Relaxed structures: F-43m InP(110) on Cc Cu2SiS3(010)

3 cells of InP(110) on 2 of Cu2SiS3(010), with [1-1-2] along [101]; the film is strained by +1.9% and −0.2% in the plane and −0.5% along its normal. The learned potential PET-MAD placed the film on the substrate, for up to three pairs of terminations. DFT then relaxed up to 6 Å on each side of the interface, with the rest of the substrate held and the rest of the film rigid, and the same atoms of each slab alone.

The interface (32 Cu, 33 In, 33 P, 48 S and 16 Si atoms), relaxed in r2SCAN+rVV10:
162
Lattice="4.2906 5.9656 0 -8.2422 5.9656 0 0 0 57.6" pbc="T T F"
S 0.128 2.326 7.06
S -1.847 8.292 7.06
S -4.173 5.192 7.192
S 2.093 5.192 7.192
Cu -0.395 0.334 7.938
Si -4.512 3.282 7.907
Si 1.754 3.282 7.907
Cu -2.371 6.299 7.938
Cu -0.787 2.967 9.042
Cu -2.763 8.933 9.042
S -3.074 2.322 9.077
S -5.05 8.287 9.077
Cu -5.047 5.957 9.167
Cu 1.22 5.957 9.167
S -7.241 5.27 9.344
S -0.974 5.27 9.344
Cu -4.102 2.993 10.983
Si -8.145 6.096 11.033
Si -1.879 6.096 11.033
Cu -6.078 8.959 10.983
S 0.008 2.228 11.07
S -3.974 5.309 11.139
S 2.293 5.309 11.139
S -1.968 8.194 11.07
S -7.11 5.3 12.828
S -0.844 5.3 12.828
Si -5.024 6.106 12.926
Si 1.243 6.106 12.926
S -5.111 8.199 12.921
S 1.155 8.199 12.921
Cu -0.987 2.99 12.957
Cu -2.963 8.956 12.957
S -4.135 5.275 14.632
S 2.131 5.275 14.632
Cu -0.013 0.014 14.698
Cu -1.989 5.98 14.698
Cu -4.134 2.997 14.813
Cu 2.132 2.997 14.813
S -0.014 2.292 14.88
S -1.99 8.258 14.88
Si -0.903 3.124 16.585
S -0.99 5.216 16.59
Cu -5.108 5.973 16.554
Cu 1.159 5.973 16.554
Si -2.878 9.089 16.585
S -2.966 11.182 16.59
S -2.989 2.317 16.683
S -4.965 8.283 16.683
S 0.144 2.317 18.361
S -1.832 8.283 18.361
Cu 0.001 0.007 18.491
Si -4.036 3.124 18.46
Si 2.231 3.124 18.46
S -4.123 5.216 18.454
S 2.143 5.216 18.454
Cu -1.975 5.973 18.491
S -3.147 2.292 20.165
Cu -1.001 2.997 20.232
S -5.123 8.258 20.165
Cu -2.976 8.963 20.232
Cu -5.122 5.98 20.346
Cu 1.145 5.98 20.346
S -7.269 5.275 20.413
S -1.002 5.275 20.413
Si 0.085 0.141 22.118
S -0.002 2.234 22.123
Cu -4.12 2.99 22.087
Cu 2.146 2.99 22.087
Si -1.891 6.106 22.118
S -1.978 8.199 22.123
S -3.977 5.3 22.217
S 2.289 5.3 22.217
S -7.09 5.29 23.868
S -0.875 5.323 23.934
Cu -1.01 3 24.026
Si -5.002 6.117 23.98
Si 1.223 6.102 23.971
S -5.081 8.209 24
S 1.15 8.198 23.987
Cu -2.901 8.922 24.119
Cu -0.156 0.238 25.515
S 2.125 5.198 25.615
S -4.076 5.289 25.684
Cu -4.064 3.028 25.907
Cu -1.939 6.089 25.895
S -0.031 2.455 26.014
Cu -6.037 8.841 25.982
S -1.914 8.327 26.116
Cu -5.414 6.419 27.09
S -7.427 5.41 27.355
Cu 1.018 5.904 27.402
S -3.012 2.191 27.748
Si -2.946 9.286 27.721
Si -0.932 2.807 27.909
S -1.151 5.066 27.879
S -4.905 8.409 27.922
In 1.823 4.6 29.428
P 0.296 2.286 29.746
In -6.217 6.324 29.659
P -2.076 9.631 29.785
In -0.1 8.073 29.915
P -0.736 5.615 29.95
In -2.54 5.295 31.709
P -4.596 6.797 31.657
In -0.976 1.395 31.806
P 2.683 4.877 31.841
In -3.66 9.179 31.799
P -3.071 2.809 31.91
In 1.135 4.345 33.795
P -1.008 5.78 33.761
In -5.835 6.278 33.841
P -2.251 9.763 33.842
P 0.413 1.886 33.868
In -0.247 8.216 33.903
In -1.036 1.319 35.901
P -3.092 2.831 35.9
P 2.516 4.819 35.9
In -2.353 5.296 35.901
P -4.409 6.808 35.9
In -3.67 9.273 35.901
P 0.371 1.837 37.97
In 1.11 4.301 37.971
P -0.946 5.814 37.97
In -5.815 6.29 37.971
In -0.207 8.279 37.971
P -2.264 9.791 37.97
In -1.036 1.319 40.04
P -3.092 2.831 40.039
P 2.516 4.819 40.039
In -2.353 5.296 40.04
P -4.409 6.808 40.039
In -3.67 9.273 40.04
P 0.371 1.837 42.109
In 1.11 4.301 42.11
P -0.946 5.814 42.109
In -5.815 6.29 42.11
In -0.207 8.279 42.11
P -2.264 9.791 42.109
In -1.036 1.319 44.179
P -3.092 2.831 44.178
P 2.516 4.819 44.178
In -2.353 5.296 44.179
P -4.409 6.808 44.178
In -3.67 9.273 44.179
In 1.092 4.293 46.212
In -5.833 6.281 46.212
In -0.225 8.27 46.212
P 0.344 1.825 46.27
P -0.973 5.803 46.27
P -2.29 9.78 46.27
P -3.094 2.827 48.297
P 2.514 4.816 48.297
P -4.411 6.804 48.297
In -1.047 1.313 48.389
In -2.365 5.29 48.389
In -3.682 9.267 48.389
In 0.72 4.153 49.932
In -6.205 6.142 49.932
In -0.597 8.13 49.932
P 0.217 1.775 50.585
P -1.1 5.752 50.585
P -2.417 9.729 50.585

The strained slab of F-43m InP(110) alone (33 In and 33 P atoms), relaxed in r2SCAN+rVV10:
66
Lattice="4.2906 5.9656 0 -8.2422 5.9656 0 0 0 34.56" pbc="T T F"
P 0.206 1.792 6.724
P -1.111 5.769 6.725
P -2.428 9.747 6.725
In 0.715 4.171 7.381
In -6.21 6.16 7.381
In -0.602 8.148 7.381
In -1.039 1.335 8.919
In -2.357 5.312 8.919
In -3.673 9.289 8.919
P -3.094 2.848 9.022
P 2.514 4.836 9.022
P -4.411 6.825 9.022
P 0.342 1.84 11.05
P -0.975 5.817 11.05
P -2.292 9.794 11.05
In 1.093 4.307 11.1
In -5.832 6.296 11.1
In -0.224 8.284 11.1
In -1.037 1.334 13.142
P -3.093 2.846 13.141
P 2.515 4.834 13.141
In -2.354 5.311 13.142
P -4.41 6.823 13.141
In -3.671 9.288 13.142
P 0.37 1.852 15.211
In 1.109 4.317 15.211
P -0.948 5.829 15.211
In -5.817 6.305 15.211
In -0.209 8.294 15.211
P -2.265 9.806 15.211
In -1.037 1.334 17.281
P -3.093 2.846 17.28
P 2.515 4.834 17.28
In -2.354 5.311 17.281
P -4.41 6.823 17.28
In -3.671 9.288 17.281
P 0.37 1.852 19.35
P -0.948 5.829 19.35
P -2.265 9.806 19.35
In 1.109 4.317 19.351
In -5.817 6.305 19.351
In -0.209 8.294 19.351
In -1.037 1.334 21.42
P -3.093 2.846 21.419
P 2.515 4.834 21.419
In -2.354 5.311 21.42
P -4.41 6.823 21.419
In -3.671 9.288 21.42
P 0.343 1.841 23.511
In 1.091 4.308 23.453
P -0.974 5.818 23.511
In -5.834 6.296 23.453
In -0.226 8.285 23.453
P -2.291 9.795 23.511
P -3.095 2.842 25.538
P 2.513 4.831 25.538
P -4.412 6.819 25.538
In -1.049 1.328 25.63
In -2.366 5.305 25.63
In -3.683 9.282 25.63
In 0.719 4.168 27.173
In -6.206 6.157 27.173
In -0.598 8.145 27.173
P 0.216 1.79 27.826
P -1.101 5.767 27.826
P -2.418 9.744 27.826
